Relaxed structures: CdS0.4375Se0.5625/Cd0.0625Mg0.9375Se0.9375Te0.0625 on Hg0.6875Zn0.3125Se(001)

Each layer is strained to the substrate's lattice, and an alloy is one quasirandom cell.

Bulk CdS0.4375Se0.5625, strained in its (001) plane (16 Cd, 7 S and 9 Se atoms), relaxed in r2SCAN+rVV10:
32
Lattice="8.4867 0 0 0 8.4867 0 0 0 12.011" pbc="T T T"
Cd 0.01 4.242 0.622
Cd 0.063 0.003 0.677
Cd 4.179 0.065 0.746
Cd 4.236 4.178 0.691
S 2.098 0.024 2.21
Se 6.386 0.023 2.208
Se 2.099 4.222 2.222
Se 6.389 4.22 2.215
Cd 2.058 2.062 3.737
Cd 2.119 6.428 3.667
Cd 6.432 2.118 3.82
Cd 6.367 6.368 3.75
S 0.033 2.113 5.275
Se 4.215 2.114 5.268
Se 0.031 6.372 5.28
Se 4.212 6.372 5.274
Cd 4.179 0.003 6.846
Cd 0.063 0.064 6.777
Cd 0.068 4.178 6.764
Cd 4.174 4.24 6.833
S 2.098 0.021 8.305
Se 6.386 0.022 8.289
S 2.098 4.221 8.302
Se 6.386 4.22 8.288
Cd 2.059 6.364 9.692
Cd 2.117 2.122 9.76
Cd 6.431 6.37 9.815
Cd 6.366 2.116 9.884
S 0.035 2.108 11.241
S 4.206 2.106 11.235
S 0.039 6.38 11.245
Se 4.208 6.379 11.241

Bulk Cd0.0625Mg0.9375Se0.9375Te0.0625, strained in its (001) plane (1 Cd, 15 Mg, 15 Se and 1 Te atoms), relaxed in r2SCAN+rVV10:
32
Lattice="8.4867 0 0 0 8.4867 0 0 0 11.8737" pbc="T T T"
Cd 0 0.007 0.734
Mg 4.244 4.247 0.706
Mg 4.243 8.484 0.702
Mg 0.001 4.243 0.761
Se 2.145 4.263 2.194
Se 6.344 4.262 2.193
Se 2.191 8.464 2.232
Se 6.296 8.462 2.232
Mg 2.238 2.127 3.626
Mg 6.249 2.125 3.625
Mg 2.13 6.356 3.713
Mg 6.355 6.353 3.713
Te 0 2.12 5.192
Se 4.244 2.126 5.224
Se -0.001 6.365 5.173
Se 4.242 6.366 5.203
Mg 4.243 4.257 6.69
Mg 4.243 8.479 6.693
Mg 0 4.357 6.764
Mg -0.001 8.373 6.767
Se 2.144 4.264 8.188
Se 6.343 4.264 8.188
Se 2.14 8.466 8.198
Se 6.346 8.466 8.198
Mg 2.124 2.124 9.637
Mg 6.363 2.124 9.637
Mg 2.143 6.362 9.678
Mg 6.343 6.362 9.678
Se 4.244 2.121 11.117
Se 0.001 2.182 11.089
Se 0 6.309 11.098
Se 4.243 6.365 11.138

A superlattice of the two layers (26 Cd, 22 Mg, 9 S, 37 Se and 2 Te atoms), relaxed in r2SCAN:
96
Lattice="8.4867 0 0 0 8.4867 0 0 0 35.8245" pbc="T T T"
Cd 4.194 0.005 0.707
Cd 4.252 4.238 0.662
Cd 8.479 4.33 0.703
Cd 0.052 8.401 0.762
Se 2.133 4.247 2.233
S 2.136 8.481 2.224
Se 6.356 4.246 2.262
Se 6.353 8.482 2.25
Cd 2.071 2.061 3.723
Cd 2.143 6.424 3.716
Cd 6.42 2.116 3.828
Cd 6.347 6.368 3.821
S 0.039 2.113 5.264
Se 4.209 2.114 5.285
Se 0.038 6.371 5.306
Se 4.207 6.371 5.347
Cd 0.063 0.072 6.785
Cd 0.069 4.168 6.772
Cd 4.179 0.02 6.883
Cd 4.176 4.223 6.87
S 2.09 0.026 8.324
Se 6.394 0.027 8.309
S 2.091 4.218 8.325
Se 6.394 4.217 8.312
Cd 2.058 6.366 9.702
Cd 2.114 2.121 9.779
Cd 6.429 6.372 9.833
Cd 6.368 2.115 9.907
S 4.203 2.102 11.249
S 0.037 2.108 11.26
S 0.042 6.384 11.264
Se 4.204 6.386 11.258
Cd 0.018 4.243 12.643
Cd 0.068 0.007 12.706
Cd 4.227 4.178 12.708
Cd 4.173 0.068 12.783
Se 6.389 0.037 14.226
Se 6.386 4.211 14.213
S 2.094 0.038 14.257
Se 2.101 4.213 14.252
Cd 2.113 6.424 15.686
Cd 6.371 6.364 15.731
Cd 2.053 2.071 15.797
Cd 6.432 2.129 15.84
Se 4.232 2.116 17.318
S 0.012 2.169 17.33
Se 0.012 6.317 17.287
Se 4.23 6.374 17.265
Mg 0.01 4.186 18.724
Mg 4.232 4.268 18.709
Mg 4.244 8.465 18.718
Cd 8.486 0.042 18.751
Se 2.134 4.263 20.178
Se 6.352 4.263 20.156
Se 2.194 8.462 20.237
Se 6.293 8.462 20.234
Mg 2.243 2.135 21.6
Mg 6.245 2.14 21.592
Mg 2.126 6.348 21.692
Mg 6.361 6.342 21.685
Se 8.485 6.361 23.147
Se 4.246 2.128 23.18
Te 8.485 2.122 23.151
Se 4.246 6.357 23.153
Mg 4.244 4.254 24.623
Mg 4.245 8.476 24.618
Mg 0 4.351 24.724
Mg -0.001 8.376 24.721
Se 2.151 4.259 26.115
Se 6.337 4.259 26.115
Se 2.148 8.47 26.122
Se 6.339 8.469 26.123
Mg 2.132 2.126 27.549
Mg 6.356 2.125 27.548
Mg 2.143 6.36 27.575
Mg 6.344 6.36 27.575
Se 4.245 2.127 29.021
Se 0 2.183 28.982
Se 0 6.306 28.982
Se 4.245 6.361 29.022
Mg 4.243 8.475 30.444
Cd 0.001 0.003 30.489
Mg 8.483 4.246 30.511
Mg 4.248 4.256 30.465
Se 2.144 4.272 31.931
Se 6.344 4.273 31.949
Se 2.199 8.457 31.973
Se 6.289 8.457 31.972
Mg 2.246 2.133 33.332
Mg 6.238 2.123 33.342
Mg 2.143 6.354 33.453
Mg 6.344 6.364 33.465
Te 0.003 2.104 34.885
Se 4.237 2.112 34.912
Se 0.006 6.383 34.87
Se 4.238 6.375 34.926
